Crystal record: Sc3IrRuTl (I4/mmm)

Sc3IrRuTl was derived from Sc3Ru2In (P4/mmm; itself a constructed crystal) by replacing In by Al, then replacing Al by Tl, then replacing 50% of the Ru by Ir in an ordered pattern.

Method
Structure relaxed by r2SCAN in our DFT code. Relaxed separately: the hybrid HSE06 (our DFT code), PBEsol (our DFT code) and the machine-learned potential PET-OMat-S.

Computing times, on virtual CPUs of a shared AMD EPYC server
Method | k-points | One run
r2SCAN (our DFT code) | 7×7×7 | 1.8 min on 1 CPU
r2SCAN (VASP) | 7×7×7 | not given
PBEsol (our DFT code) | 7×7×7 | 61 s on 1 CPU
r2SCAN+SOC (our DFT code) | 7×7×7 | 1.8 min on 2 CPUs
HSE06 (our DFT code) | 7×7×7 | 46 s on 16 CPUs
HISS (our DFT code) | 7×7×7 | 58 s on 16 CPUs
PET-OMat-S | n/a | under 1 s on 1 CPU
PBEsol+DMFT (w2dynamics) | 8×8×8 | not given
One run is the wall time to compute the 12-atom cell from scratch, at fixed geometry with those k-points, plus any analysis of its bands, orbitals and charges, which differs between methods. DMFT's k-points and times are for primitive cells, which can have fewer atoms, and one run covers its bands and all the iterations of its loop.

HSE06 tends to make a metal's bands too wide and its moments too large, so a GGA is often nearer to measurement. The density of states is a broadened average over interpolated bands, and can be 20% or more from the value at the Fermi level itself.

Properties
Property | r2SCAN | HSE06 | PBEsol | PET-OMat-S
Formation energy (eV/atom) | −0.767 | −0.850 | −0.687 | −0.663
Volume per atom (Å³) | 18.60 | 18.57 | 18.14 | 18.92
Bulk modulus (GPa) | n/a | n/a | 118 | 92
Density of states within 0.4 eV of E_F (states/eV per atom) | 0.33 | 0.24 | 0.38 | n/a
Shear modulus (GPa) | n/a | n/a | 62 | 48
Debye temperature from elasticity (K) | n/a | n/a | 319 | 283

It has no band gap in r2SCAN. It has none in HSE06 or HISS either. Dynamical mean-field theory (PBEsol+DMFT in w2dynamics; U = 4.7 eV and J = 0.62 eV on Ru d) describes the paramagnet at 600 K. Such results depend on U and J. The paramagnet is a Fermi liquid. It has a mass enhancement of 1.0 and no large unscreened d moment.

Stability
At 0 K, r2SCAN finds no imaginary vibration at the zone centre. Its r2SCAN energy of mixing from Sc3Ru2Tl and Sc3Ir2Tl in the P4/mmm structure is −25 meV/atom.

Structure
data_Sc3IrRuTl
_symmetry_space_group_name_H-M 'I4/mmm'
_symmetry_Int_Tables_number 139
_cell_length_a 4.588
_cell_length_b 4.588
_cell_length_c 21.206
_cell_angle_alpha 90
_cell_angle_beta 90
_cell_angle_gamma 90
loop_
_atom_site_label
_atom_site_fract_x
_atom_site_fract_y
_atom_site_fract_z
Sc1 0 0.5 0.25
Sc2 0 0.5 0.1017
Ir1 0 0 0.3269
Ru1 0 0 0.1722
Tl1 0 0 0.5
Tl2 0 0 0